Relaxed point defects in Ag2HgSnSe2S2 (C2)

Each is one defect in a periodic cell, named by the atoms that it adds and removes. Nearby atoms may have rearranged, and its site needn't be the most stable one. Unless it was free, the lattice is the bulk crystal's, which may come from another functional.

One interstitial Hg atom (Ag12Hg7S12Se12Sn6, charge +2), loosely relaxed in r2SCAN+rVV10:
49
Lattice="4.1408 -8.7152 5.3043 4.1408 8.7152 5.3043 -5.0971 0 10.5819" pbc="T T T"
S 0.726 1.608 1.794
Ag 1.733 -3.293 3.779
Ag 1.595 2.779 3.778
Se -0.225 -1.285 4.294
Se 1.994 1.417 5.96
Se 1.905 -4.242 6.179
Ag -0.095 -0.147 6.721
S 4.789 4.392 7.141
S -2.004 1.44 7.165
S 4.835 -1.507 7.25
Sn 2.977 2.935 7.725
Sn 2.977 -8.403 7.768
Sn 2.871 -2.703 7.99
S 0.978 4.29 8.297
S 1.021 -1.292 8.639
Ag -0.924 2.736 8.973
Ag 5.696 -0.084 9.072
Ag -0.832 -2.81 9.186
Se 3.77 -4.233 9.846
Se -2.928 -1.279 9.839
Se 3.753 1.655 9.809
Hg 1.582 -5.459 10.58
Hg 1.582 0.359 10.586
Hg 1.592 4.43 10.591
Hg 1.605 7.465 10.599
Se -0.595 -4.242 11.351
Se 6.12 -1.29 11.357
Se -0.577 1.665 11.371
Ag 3.997 -2.795 12.006
Ag -2.514 -0.076 12.128
Ag 4.084 2.714 12.204
S 2.152 -1.276 12.555
S 2.206 4.289 12.883
Sn 0.31 -2.701 13.194
Sn 0.211 -8.41 13.415
Sn 0.209 2.932 13.458
S -1.657 -1.512 13.939
S 5.179 1.433 14.015
S -1.599 4.387 14.061
Ag 3.292 -0.173 14.486
Se 1.275 -4.223 15.02
Se 1.202 1.41 15.217
Hg -0.962 -5.303 15.87
Hg -0.953 0.053 15.879
Hg -0.952 6.173 15.885
Se 3.433 -1.318 16.899
Ag 1.436 -3.301 17.436
Ag 1.568 2.759 17.403
S 2.457 1.596 19.386

One interstitial Sn atom (Ag12Hg6S12Se12Sn7, charge +4), loosely relaxed in r2SCAN+rVV10:
49
Lattice="4.1408 -8.7152 5.3043 4.1408 8.7152 5.3043 -5.0971 0 10.5819" pbc="T T T"
S 0.753 1.479 1.761
Ag 1.801 2.682 3.616
Ag 1.7 -3.281 3.916
Se -0.544 -1.346 4.473
Hg 4.14 5.941 5.309
Se 1.965 1.57 5.973
Se 1.914 -4.392 6.212
Ag 0.11 -0.037 6.926
S 4.88 -1.494 7.082
S -2.113 1.408 7.293
S 4.745 4.402 7.306
Sn 3.046 -8.624 7.584
Sn 2.956 -2.711 7.857
Sn 2.898 2.965 7.881
S 0.931 4.364 8.376
S 1.067 -1.452 8.688
Ag 5.719 -0.269 9.021
Ag -0.767 2.702 9.108
Ag -0.737 -3 9.304
Se 3.9 -4.328 9.662
Se 3.776 1.492 9.791
Se -2.895 -1.493 9.924
Sn 1.596 -8.665 10.594
Hg 1.59 -4.671 10.586
Hg 1.575 0.321 10.58
Hg 1.602 5.031 10.594
Se 6.079 -1.496 11.278
Se -0.607 1.499 11.397
Se -0.711 -4.352 11.537
Ag 3.91 -2.991 11.906
Ag 3.934 2.704 12.07
Ag -2.553 -0.261 12.182
S 2.105 -1.437 12.495
S 2.252 4.372 12.817
Sn 0.228 -2.712 13.324
Sn 0.287 2.967 13.302
Sn 0.14 -8.636 13.6
S 5.299 1.417 13.903
S -1.553 4.408 13.891
S -1.703 -1.504 14.103
Ag 3.082 -0.031 14.255
Se 1.28 -4.37 14.984
Se 1.218 1.563 15.206
Hg -0.956 -5.359 15.865
Hg -0.963 0.262 15.875
Se 3.738 -1.352 16.706
Ag 1.483 -3.272 17.289
Ag 1.37 2.655 17.565
S 2.427 1.461 19.425

One interstitial Sn atom (Ag12Hg6S12Se12Sn7, charge +2), relaxed in r2SCAN+rVV10:
49
Lattice="4.1408 -8.7152 5.3043 4.1408 8.7152 5.3043 -5.0971 0 10.5819" pbc="T T T"
S 0.67 1.569 1.832
Ag 1.79 -3.323 3.742
Ag 1.631 2.793 3.769
Se -0.178 -1.349 4.354
Hg 3.805 -5.466 5.36
Hg 4.043 0.021 5.441
Hg 4.17 6.133 5.409
Se 1.951 1.463 6.035
Se 1.71 -4.207 6.212
Ag -0.017 -0.235 6.835
S -1.996 1.36 7.093
S 4.827 -1.713 7.22
S 4.839 4.278 7.153
Sn 2.959 -8.495 7.851
Sn 2.993 2.907 7.866
Sn 2.829 -2.798 8.046
Ag -0.987 3.223 8.301
Ag -1.059 -2.852 8.626
S 1.198 4.408 8.581
S 0.98 -1.424 8.774
Ag 5.782 -0.368 9.044
Se 3.843 1.428 9.764
Se 3.725 -4.341 9.874
Se -2.891 -1.333 9.899
Hg 1.44 -5.509 10.494
Hg 1.637 0.305 10.647
Hg 1.708 7.252 10.738
Sn -0.005 4.394 10.911
Se -0.613 -4.067 11.172
Se 6.105 -1.389 11.424
Se -0.489 1.647 11.479
Ag 4.033 -3.038 12.129
Ag 4.059 2.521 12.129
Ag -2.531 -0.063 12.165
S 2.2 -1.416 12.598
S 2.103 4.055 12.578
Sn 0.277 -2.757 13.192
Sn 0.274 -8.392 13.529
Sn 0.37 2.737 13.701
S -1.633 -1.495 13.97
S 5.124 1.335 14.018
S -1.464 4.279 14.121
Ag 3.302 -0.34 14.547
Se 1.012 -4.44 14.995
Se 1.265 1.225 15.465
Se 3.526 -1.318 17.017
Ag 1.848 2.894 17.448
Ag 1.393 -3.572 17.484
S 2.395 1.469 19.396

One interstitial Sn atom (Ag12Hg6S12Se12Sn7, charge +3, atomic moments summing to 0.7 μB), loosely relaxed in r2SCAN+rVV10:
49
Lattice="4.1408 -8.7152 5.3043 4.1408 8.7152 5.3043 -5.0971 0 10.5819" pbc="T T T"
S 0.66 1.396 1.726
Ag 1.817 2.449 3.61
Ag 1.452 -2.986 3.851
Se -0.584 -1.094 4.542
Hg 4.124 0.314 5.292
Se 1.935 -4.269 6.058
Se 1.906 1.528 6.051
S 4.861 -1.434 7.111
Ag 0.091 -0.084 7.146
S 4.803 4.257 7.339
Sn 2.986 -2.756 7.824
S -1.918 1.315 7.765
Sn 2.844 2.977 7.944
Sn -3.886 -0.027 8.386
S 0.997 4.431 8.554
S 1.06 -1.643 8.764
Ag 5.734 -0.238 9.068
Ag -0.777 -3.244 9.301
Ag -0.772 2.913 9.284
Se 3.886 -4.461 9.578
Se 3.736 1.446 9.779
Se -2.905 -1.69 9.998
Sn 1.599 -8.001 10.594
Hg 1.599 -4.667 10.592
Hg 1.583 0.206 10.584
Hg 1.601 5.797 10.591
Se 6.094 -1.692 11.197
Se -0.559 1.447 11.409
Se -0.687 -4.488 11.619
Ag 3.958 -3.233 11.91
Ag 3.929 2.908 11.903
Ag -2.559 -0.238 12.13
S 2.116 -1.634 12.42
S 2.183 4.442 12.646
Sn 7.074 -0.021 12.8
Sn 0.338 2.979 13.24
Sn 0.199 -2.759 13.36
S 5.108 1.325 13.428
S -1.617 4.266 13.846
Ag 3.085 -0.058 14.022
S -1.689 -1.454 14.074
Se 1.249 -4.251 15.142
Se 1.26 1.521 15.135
Hg -0.958 -5.407 15.875
Hg -0.955 5.698 15.886
Se 3.785 -1.086 16.637
Ag 1.722 -2.963 17.351
Ag 1.363 2.432 17.573
S 2.524 1.388 19.463

S in place of one Ag atom (Ag11Hg6S13Se12Sn6, charge +1), relaxed in r2SCAN+rVV10:
48
Lattice="4.1408 -8.7152 5.3043 4.1408 8.7152 5.3043 -5.0971 0 10.5819" pbc="T T T"
S 0.477 1.329 1.662
Ag 1.572 2.493 3.626
Ag 1.848 -3.072 3.798
Se -0.313 -1.409 4.464
Hg 3.782 5.699 5.315
Se 1.925 -4.307 6.144
Se 2.014 1.508 6.07
Ag -0.016 -0.231 6.793
S 4.81 -1.485 7.175
S -1.842 1.451 7.242
S 4.792 4.385 7.285
Sn 2.912 -2.747 7.951
Sn 2.904 3.018 7.959
S 1.049 -1.406 8.718
S 0.977 4.272 8.723
Ag 5.707 -0.14 9.04
Ag -0.774 2.506 9.229
Ag -0.935 -2.85 9.286
Se 3.837 -4.416 9.702
Se -3.292 -1.331 9.923
Se 3.871 1.634 9.88
Hg 1.622 -5.525 10.597
Hg 1.73 0.317 10.642
Hg 1.643 6.036 10.558
Se 5.99 -1.402 11.337
Se -0.504 -4.27 11.442
Se -0.454 1.408 11.543
S -3.278 -0.184 11.933
Ag 4.162 -3.321 12.046
Ag 3.969 2.809 12.256
S 2.424 -1.522 12.463
S 2.235 4.552 12.691
Sn 0.308 -8.452 13.166
Sn 0.499 -2.719 13.236
Sn 6.852 0.016 13.273
Sn 0.419 3.047 13.268
S -1.406 -1.47 13.929
S -1.645 4.189 13.88
S 5.064 1.431 14.031
Ag 3.172 -0.225 14.433
Se 1.36 -4.348 15.04
Se 1.286 1.571 15.173
Hg -1.034 -5.129 15.551
Hg -0.921 0.248 15.798
Se 3.612 -1.422 16.744
Ag 1.556 -3.131 17.344
Ag 1.584 2.78 17.471
S 2.554 1.462 19.338

S in place of one Sn atom (Ag12Hg6S13Se12Sn5, charge +2), relaxed in r2SCAN+rVV10:
48
Lattice="4.1408 -8.7152 5.3043 4.1408 8.7152 5.3043 -5.0971 0 10.5819" pbc="T T T"
S 0.762 1.245 2.028
S -0.867 0.304 2.648
Ag 1.544 -2.994 3.798
Ag 1.611 2.775 3.864
Se -0.256 -1.061 4.412
Hg 3.947 6.021 5.281
Se 1.901 -4.31 6.084
Se 2.023 1.512 6.126
Ag -0.026 -0.079 6.949
S -1.961 1.463 7.213
S 4.8 4.355 7.227
S 4.797 -1.45 7.33
Sn 2.881 -2.798 7.951
Sn 2.95 3.014 7.994
S 0.951 -1.533 8.687
S 1.032 4.362 8.671
Ag -1.028 -3.097 9.03
Ag -0.882 2.785 9.025
Ag 5.739 -0.358 9.405
Se 3.69 -4.368 9.82
Se -3.036 -1.472 9.806
Se 3.847 1.575 9.921
Hg 1.472 -5.754 10.357
Hg 1.728 6.224 10.394
Hg 1.665 0.241 10.512
Se -0.575 -4.311 11.327
Se -0.535 1.489 11.302
Se 6.121 -1.43 11.681
Ag 4.123 -3.148 12.095
Ag -2.403 -0.316 12.056
Ag 4.101 2.748 12.379
S 2.229 4.395 12.359
S 2.248 -1.527 12.476
Sn 0.33 3.079 13.125
Sn 0.338 -2.838 13.186
Sn 0.32 -8.597 13.258
S -1.604 4.338 13.871
S -1.527 -1.527 14.028
S 4.826 1.24 14.056
Ag 2.871 -0.125 14.385
Se 1.178 -4.335 15.108
Se 1.151 1.669 15.139
Hg -1.129 -5.447 15.57
Hg -0.914 0.186 15.93
Se 3.648 -1.374 16.602
Ag 1.609 -2.974 17.326
Ag 1.637 2.779 17.507
S 2.462 1.301 19.312

S in place of one Sn atom (Ag12Hg6S13Se12Sn5, charge +1, atomic moments summing to 0.7 μB), relaxed in r2SCAN+rVV10:
48
Lattice="4.1408 -8.7152 5.3043 4.1408 8.7152 5.3043 -5.0971 0 10.5819" pbc="T T T"
S 0.754 1.237 2.004
S -0.875 0.3 2.646
Ag 1.541 -3.051 3.822
Ag 1.628 2.729 3.843
Se -0.238 -1.082 4.409
Hg 3.966 6.079 5.272
Se 1.907 -4.331 6.114
Se 1.993 1.518 6.145
Ag -0.041 -0.115 6.958
S -1.957 1.466 7.19
S 4.787 4.37 7.21
S 4.802 -1.444 7.289
Sn 2.891 -2.782 7.931
Sn 2.934 3.045 7.987
S 0.967 -1.529 8.704
S 1.018 4.367 8.693
Ag -0.991 -3.125 9.043
Ag -0.871 2.731 9.031
Ag 5.727 -0.377 9.37
Se 3.712 -4.37 9.779
Se -3.005 -1.458 9.798
Se 3.839 1.576 9.883
Hg 1.473 -5.728 10.332
Hg 1.719 6.249 10.401
Hg 1.662 0.265 10.541
Se -0.545 1.501 11.345
Se -0.563 -4.308 11.351
Se 6.121 -1.415 11.672
Ag 4.128 -3.197 12.062
Ag -2.415 -0.328 12.07
Ag 4.038 2.709 12.34
S 2.201 4.415 12.377
S 2.266 -1.524 12.459
Sn 0.359 -2.808 13.189
Sn 0.322 3.101 13.157
Sn 0.325 -8.579 13.256
S -1.619 4.344 13.898
S -1.529 -1.542 14.036
S 4.842 1.252 14.047
Ag 2.867 -0.153 14.414
Se 1.196 -4.34 15.088
Se 1.156 1.683 15.152
Hg -1.126 -5.402 15.558
Hg -0.934 0.229 15.907
Se 3.642 -1.374 16.634
Ag 1.603 -3.012 17.329
Ag 1.635 2.784 17.537
S 2.477 1.306 19.334

Se in place of one Ag atom (Ag11Hg6S12Se13Sn6, charge +1), loosely relaxed in r2SCAN+rVV10:
48
Lattice="4.1408 -8.7152 5.3043 4.1408 8.7152 5.3043 -5.0971 0 10.5819" pbc="T T T"
S 0.452 1.405 1.74
Ag 1.565 2.511 3.684
Ag 1.771 -3.127 3.824
Se -0.333 -1.395 4.473
Hg 3.793 5.75 5.308
Se 1.995 1.503 6.099
Se 1.96 -4.33 6.163
Ag -0.051 -0.236 6.806
S 4.812 -1.482 7.155
S -1.859 1.463 7.236
S 4.804 4.365 7.247
Sn 2.919 -2.742 7.95
Sn 2.906 3.034 7.957
S 1.063 -1.39 8.714
S 0.987 4.293 8.721
Ag 5.726 -0.171 9.026
Ag -0.768 2.537 9.202
Ag -0.856 -2.898 9.253
Se 3.82 -4.374 9.728
Se -3.201 -1.444 9.833
Se 3.894 1.631 9.858
Hg 1.61 -5.515 10.585
Hg 1.728 0.366 10.609
Hg 1.634 6.053 10.576
Se 5.981 -1.377 11.348
Se -0.526 -4.273 11.446
Se -0.452 1.433 11.516
Se -3.193 -0.278 12.001
Ag 4.148 -3.273 12.071
Ag 3.985 2.79 12.234
S 2.386 -1.495 12.433
S 2.251 4.531 12.668
Sn 0.312 -8.475 13.181
Sn 0.475 -2.704 13.218
Sn 0.409 3.064 13.247
Sn 6.861 0.052 13.278
S -1.648 4.19 13.897
S -1.46 -1.493 13.98
S 5.039 1.428 14.04
Ag 3.178 -0.264 14.419
Se 1.342 -4.327 15.027
Se 1.289 1.567 15.14
Hg -1.021 -5.178 15.56
Hg -0.923 0.315 15.821
Se 3.599 -1.421 16.738
Ag 1.554 -3.149 17.358
Ag 1.586 2.73 17.462
S 2.56 1.447 19.341

Se in place of one Hg atom (Ag12Hg5S12Se13Sn6, charge +1, atomic moments summing to 0.8 μB), relaxed in r2SCAN+rVV10:
48
Lattice="4.1408 -8.7152 5.3043 4.1408 8.7152 5.3043 -5.0971 0 10.5819" pbc="T T T"
S 0.477 1.535 1.996
Ag 1.643 -3.005 3.742
Ag 1.749 2.694 3.717
Se -0.403 -1.446 4.586
Hg 4.174 6.089 5.38
Se 2.014 -4.148 6.116
Se 1.97 1.474 6.061
Ag -0.023 -0.191 6.858
S 4.833 -1.501 7.226
S -1.927 1.418 7.21
S 4.747 4.322 7.253
Sn -3.77 0.003 7.881
Sn 2.854 2.982 7.941
Sn 2.864 -8.61 8.049
Sn 2.929 -2.727 8.047
S 0.899 4.244 8.647
S 1.013 -1.436 8.748
Ag -0.909 -3.034 9.01
Ag 5.76 -0.19 9.13
Ag -0.955 2.622 9.136
Se 3.829 -4.331 9.815
Se 3.788 1.531 9.841
Se -2.876 -1.373 9.862
Hg 1.636 -5.585 10.553
Hg 1.597 0.327 10.637
Hg 1.599 5.876 10.552
Se -0.539 -4.278 11.306
Se 6.135 -1.377 11.433
Se -0.604 1.502 11.45
Ag 4.15 -3.086 12.081
Ag -2.811 -0.03 12.145
Ag 4.261 2.75 12.136
S 2.289 -1.456 12.501
S 2.281 4.274 12.521
Sn 0.305 -2.668 13.092
Sn 0.364 3.006 13.285
S -1.585 -1.4 13.879
S 5.069 1.394 14.041
S -1.511 4.332 14.047
Ag 3.182 -0.212 14.453
Se 0.954 -4.292 15.082
Se 1.232 1.496 15.16
Se -1.174 -5.332 15.353
Hg -0.943 0.188 15.891
Se 3.587 -1.547 16.674
Ag 1.587 2.816 17.413
Ag 1.569 -3.193 17.459
S 2.57 1.295 19.105

Ag in place of one S atom (Ag13Hg6S11Se12Sn6, charge +1), loosely relaxed in r2SCAN+rVV10:
48
Lattice="4.1408 -8.7152 5.3043 4.1408 8.7152 5.3043 -5.0971 0 10.5819" pbc="T T T"
Ag 1.572 -3.12 3.791
Se -0.337 -1.347 4.431
Ag 1.923 3.161 4.372
Hg 4 -5.045 5.187
Hg 4.16 0.27 5.351
Hg 3.866 6.002 5.425
Se 1.808 -4.283 6.174
Se 1.949 1.409 6.2
Ag -0.094 -0.364 6.81
S -1.897 1.38 7.124
S 4.77 4.279 7.205
S 4.752 -1.44 7.311
Sn 3.086 -8.371 7.864
Sn 2.838 -2.739 8.007
Sn 2.884 2.994 8.013
S 0.998 4.345 8.69
S 0.927 -1.47 8.767
Ag -0.836 2.695 8.896
Ag -1.021 -3.007 9.183
Ag 5.879 -0.263 9.257
Se 3.655 -4.487 9.698
Se -3.12 -1.329 9.879
Se 3.82 1.482 9.852
Hg 1.385 -5.663 10.491
Hg 1.679 6.125 10.54
Hg 1.601 0.285 10.63
Ag -4.666 0.761 10.987
Se -0.556 1.66 11.338
Se -0.656 -4.327 11.41
Se 5.959 -1.401 11.598
Ag 4.051 -3.347 12
Ag -2.185 -0.238 12.054
Ag 3.959 2.611 12.209
S 2.261 -1.571 12.429
S 2.252 4.409 12.556
Sn 0.34 -8.622 13.116
Sn 0.329 -2.779 13.192
Sn 0.371 3.081 13.277
S -1.508 4.502 13.848
S -1.57 -1.537 14.046
S 5.107 1.326 13.972
Ag 3.288 -0.333 14.291
Se 1.248 -4.375 15.024
Se 1.246 1.425 15.037
Se 3.555 -1.468 16.633
Ag 1.432 -3.056 17.272
Ag 1.502 2.621 17.348
S 2.622 1.421 19.272

Ag in place of one S atom (Ag13Hg6S11Se12Sn6, charge -1), loosely relaxed in r2SCAN+rVV10:
48
Lattice="4.1408 -8.7152 5.3043 4.1408 8.7152 5.3043 -5.0971 0 10.5819" pbc="T T T"
Ag 1.576 -3.189 3.93
Ag 1.822 3.3 4.269
Se -0.402 -1.426 4.407
Hg 3.971 6.014 5.498
Se 2.232 -4.417 6.103
Se 1.98 1.489 6.07
Ag -0.073 -0.247 6.68
Hg 5.021 -5.688 6.963
S -1.974 1.357 7.091
S 4.824 4.276 7.243
S 4.69 -1.438 7.296
Sn 2.957 -8.545 7.754
Sn 2.762 -2.787 7.923
Sn 2.917 2.969 7.954
S 0.92 -1.377 8.647
Ag -1.144 3.072 8.692
S 1.039 4.27 8.722
Ag -0.984 -2.913 9.127
Ag 5.864 -0.323 9.224
Se 3.837 1.495 9.822
Se 3.545 -4.311 9.862
Se -3.083 -1.305 9.861
Hg 1.35 -5.763 10.387
Hg 1.561 0.372 10.537
Hg 1.674 6.042 10.627
Ag -4.665 0.707 10.911
Se -0.528 1.857 11.185
Se -0.651 -4.304 11.298
Se 5.87 -1.595 11.488
Ag -2.105 -0.009 11.967
Ag 4.235 2.859 12.067
Ag 3.858 -3.265 12.277
S 2.088 -1.451 12.374
S 2.304 4.372 12.582
Sn 0.249 -2.797 13.181
Sn 0.378 3.079 13.265
S -1.696 -1.487 13.876
S 5.01 1.28 13.86
S -1.397 4.595 13.885
Ag 3.207 -0.371 14.294
Se 0.971 -4.344 15.001
Se 1.195 1.434 15.052
Hg -0.978 0.119 15.833
Se 3.513 -1.552 16.591
Ag 1.366 -3.111 17.268
Ag 1.593 2.647 17.374
Sn 4.398 0.048 18.374
S 2.58 1.341 19.253

Ag in place of one S atom (Ag13Hg6S11Se12Sn6, charge -3), loosely relaxed in r2SCAN+rVV10:
48
Lattice="4.1408 -8.7152 5.3043 4.1408 8.7152 5.3043 -5.0971 0 10.5819" pbc="T T T"
Sn -1.099 -0.098 2.517
Ag 1.389 0.9 2.48
Ag 1.458 3.615 3.285
Ag 1.317 -2.93 3.906
Se -0.816 -1.623 4.643
Se 1.852 1.463 4.965
Hg 3.995 0.06 5.232
Hg 3.86 5.646 5.797
Hg 4.618 -5.952 6.047
Se 2.198 -4.214 6.041
Ag 0.338 -0.043 6.437
S -1.883 1.231 7.206
S 4.597 -1.289 7.347
S 4.833 4.105 7.43
Sn 2.772 2.588 7.798
Sn 2.69 -2.699 7.964
S 0.845 -1.246 8.585
Ag -1.089 3.072 8.604
S 1.054 4.257 8.708
Ag 5.774 0.092 9.139
Ag -1.139 -2.642 9.3
Se 3.526 -4.186 9.885
Se -3.291 -1.32 10.07
Se 3.852 1.697 10.093
Hg 1.567 -5.992 10.419
Hg 1.724 0.333 10.566
Hg 1.232 5.742 10.794
Se -0.472 -4.399 11.196
Se -0.422 1.897 11.179
Se 5.948 -1.525 11.25
Ag -1.572 -0.276 11.69
Ag 4.346 3.097 12.297
Ag 4.03 -3.066 12.358
S 2.085 -1.461 12.43
S 2.25 4.379 12.811
Sn 0.281 -2.93 13.146
Sn 0.249 -8.567 13.36
Sn 0.35 2.997 13.377
S -1.671 -1.638 13.762
S 5.124 1.216 13.805
S -1.359 4.609 13.924
Ag 3.261 -0.353 14.311
Se 1.225 -4.155 15.102
Se 1.183 1.34 15.13
Se 3.413 -1.301 16.768
Ag 1.352 -2.894 17.438
Ag 1.663 2.644 17.364
S 2.653 1.613 19.414

Ag in place of one Se atom (Ag13Hg6S12Se11Sn6, charge +1), loosely relaxed in r2SCAN+rVV10:
48
Lattice="4.1408 -8.7152 5.3043 4.1408 8.7152 5.3043 -5.0971 0 10.5819" pbc="T T T"
S 0.526 1.547 1.919
Ag 1.823 2.526 3.726
Ag 1.691 -3.066 3.757
Se -0.389 -1.436 4.457
Hg 4.047 -5.402 5.23
Hg 4.04 0.178 5.345
Se 1.946 -4.196 6.136
Se 1.866 1.558 6.105
Ag -0.026 -0.348 6.798
S 4.7 -1.551 7.212
S -1.846 1.359 7.217
S 4.804 4.34 7.202
Sn 2.856 -8.601 7.948
Sn 2.903 3.052 7.936
Sn 2.966 -2.98 8.219
S 1.041 -1.511 8.672
S 0.954 4.283 8.68
Ag 5.742 -0.093 8.861
Ag -0.965 -2.958 9.017
Ag -0.95 2.68 9.111
Se -2.943 -1.337 9.84
Se 3.777 1.546 9.792
Ag 3.988 -4.542 10.199
Hg 1.553 0.298 10.439
Hg 1.58 6.028 10.627
Hg 1.414 -5.786 10.676
Se 6.142 -1.266 11.239
Se -0.579 -4.231 11.314
Se -0.578 1.492 11.399
Ag -2.692 -0.054 12.147
Ag 4.157 2.77 12.091
Ag 4.324 -2.752 12.424
S 2.227 -1.494 12.357
S 2.224 4.329 12.519
Sn 0.356 -2.764 13.217
Sn 0.329 3.018 13.244
Sn 0.305 -8.582 13.251
S -1.559 -1.451 13.895
S -1.607 4.334 13.943
S 5.064 1.399 13.961
Ag 3.124 -0.226 14.291
Se 1.223 -4.292 15.075
Se 1.149 1.462 15.118
Hg -0.952 6.006 15.884
Se 3.566 -1.352 16.652
Ag 1.573 -3.035 17.371
Ag 1.616 2.734 17.36
S 2.578 1.48 19.277

Ag in place of one Se atom (Ag13Hg6S12Se11Sn6, charge -1), relaxed in r2SCAN+rVV10:
48
Lattice="4.1408 -8.7152 5.3043 4.1408 8.7152 5.3043 -5.0971 0 10.5819" pbc="T T T"
S 0.422 1.324 1.71
Ag 2.021 2.276 3.239
Ag 1.621 -3.196 3.767
Se -0.353 -1.424 4.448
Hg 3.914 -5.473 5.143
Hg 3.821 0.401 5.273
Hg 4.045 6.006 5.391
Se 1.696 1.839 5.972
Se 1.902 -4.218 6.151
Ag 0.068 -0.298 6.803
S 4.714 -1.281 7.019
S 4.758 4.249 7.189
S -1.886 1.235 7.306
Sn 2.805 3.08 7.984
Sn 3.236 -2.959 8.081
S 1.147 -1.621 8.606
S 0.971 4.409 8.787
Ag 5.641 -0.17 9.019
Ag -1.038 2.859 8.993
Ag -0.846 -3.068 9.165
Se 3.69 1.555 9.836
Ag 4.501 -4.632 9.859
Se -3.001 -1.527 9.865
Hg 1.503 0.126 10.424
Hg 1.652 6.079 10.727
Hg 2.16 -5.049 11.189
Se 5.972 -1.437 11.334
Se -0.555 1.59 11.307
Se -0.529 -4.327 11.45
Ag -2.553 -0.063 12.05
Ag 3.961 -3.11 12.165
Ag 4.211 2.629 12.24
S 2.136 -1.401 12.56
S 2.307 4.323 12.567
Sn 0.356 3.068 13.219
Sn 0.313 -8.661 13.307
Sn 0.211 -2.711 13.264
Sn 6.863 0.063 13.278
S -1.648 4.315 13.894
S -1.715 -1.433 13.962
S 5.197 1.495 14.183
Ag 3.222 -0.023 14.312
Se 1.103 -4.246 15.137
Se 1.062 1.47 15.071
Se 3.582 -1.358 16.645
Ag 1.618 2.661 17.319
Ag 1.523 -2.918 17.398
S 2.524 1.375 19.261

Ag in place of one Se atom (Ag13Hg6S12Se11Sn6, charge -3), loosely relaxed in r2SCAN+rVV10:
48
Lattice="4.1408 -8.7152 5.3043 4.1408 8.7152 5.3043 -5.0971 0 10.5819" pbc="T T T"
S 0.545 1.717 2.051
Ag 1.339 -2.9 3.531
Ag 2.122 2.432 3.746
Se -0.37 -1.063 4.349
Hg 3.949 0.343 5.215
Hg 4.048 -5.564 5.338
Hg 4.019 6.065 5.384
Se 1.891 -4.153 5.821
Se 1.758 1.598 6.171
Ag -0.172 -0.352 6.892
S 4.658 -1.316 7
S 4.793 4.152 7.128
S -1.999 1.305 7.384
Sn 3.082 -3.05 7.902
Sn 2.872 3.014 8.03
S 1.058 -1.666 8.59
S 1.09 4.37 8.919
Ag -0.997 2.891 9.05
Ag 5.674 -0.399 9.124
Ag -1 -3.026 9.206
Ag 4.54 -4.236 9.861
Se 3.794 1.494 9.897
Se -3.032 -1.414 10.006
Hg 1.689 -0.041 10.42
Hg 2.191 -5.322 10.731
Hg 1.854 6.281 10.692
Se 5.676 -2.202 10.999
Se -0.406 1.466 11.246
Se -0.5 -4.343 11.41
Ag -2.638 0.209 12.152
Ag 4.311 2.771 12.212
Ag 3.648 -3.606 12.42
S 2.333 4.402 12.51
S 2.226 -1.493 12.619
Sn 6.649 0.258 12.908
Sn 0.429 3.042 13.085
Sn 0.216 -2.743 13.216
Sn 0.254 -8.687 13.353
S -1.48 4.334 13.791
S -1.694 -1.407 13.86
S 5.086 1.694 14.276
Ag 3.267 0.014 14.35
Se 1.117 1.547 15.05
Se 1.11 -4.215 15.114
Se 3.63 -1.396 16.665
Ag 1.498 -2.9 17.428
Ag 1.744 2.638 17.402
S 2.457 1.282 19.367

Ag in place of one Se atom (Ag13Hg6S12Se11Sn6, charge -2, atomic moments summing to 0.7 μB), loosely relaxed in r2SCAN+rVV10:
48
Lattice="4.1408 -8.7152 5.3043 4.1408 8.7152 5.3043 -5.0971 0 10.5819" pbc="T T T"
S 0.453 1.539 1.884
Ag 1.371 -2.882 3.551
Ag 1.904 2.417 3.63
Se -0.358 -1.124 4.468
Hg 4.006 -5.551 5.244
Hg 3.91 0.366 5.212
Hg 4.014 5.999 5.341
Se 1.924 -4.114 5.871
Se 1.747 1.663 6.123
S 4.701 -1.26 6.983
Ag -0.084 -0.295 7.008
S 4.787 4.181 7.147
S -1.982 1.294 7.369
Sn 3.195 -3.02 7.917
Sn 2.867 3.024 8.021
S 1.118 -1.714 8.618
S 1.083 4.378 8.909
Ag -0.996 2.899 9.02
Ag 5.678 -0.35 9.086
Ag -0.971 -3.035 9.203
Se 3.764 1.493 9.872
Ag 4.615 -4.115 9.972
Se -3.04 -1.469 9.969
Hg 1.659 -0.052 10.431
Hg 2.28 -5.349 10.742
Hg 1.823 6.19 10.756
Se 5.752 -1.934 11.175
Se -0.43 1.476 11.23
Se -0.469 -4.367 11.393
Ag -2.609 0.157 12.107
Ag 4.336 2.8 12.136
Ag 3.638 -3.551 12.438
S 2.311 4.359 12.547
S 2.198 -1.494 12.627
Sn 6.722 0.109 13.084
Sn 0.363 3.037 13.1
Sn 0.206 -2.766 13.217
Sn 0.266 -8.695 13.346
S -1.611 4.29 13.779
S -1.678 -1.397 13.867
S 5.115 1.62 14.169
Ag 3.207 0.025 14.368
Se 1.087 1.563 15.049
Se 1.107 -4.236 15.125
Se 3.636 -1.387 16.654
Ag 1.505 -2.857 17.402
Ag 1.739 2.672 17.38
S 2.467 1.29 19.327
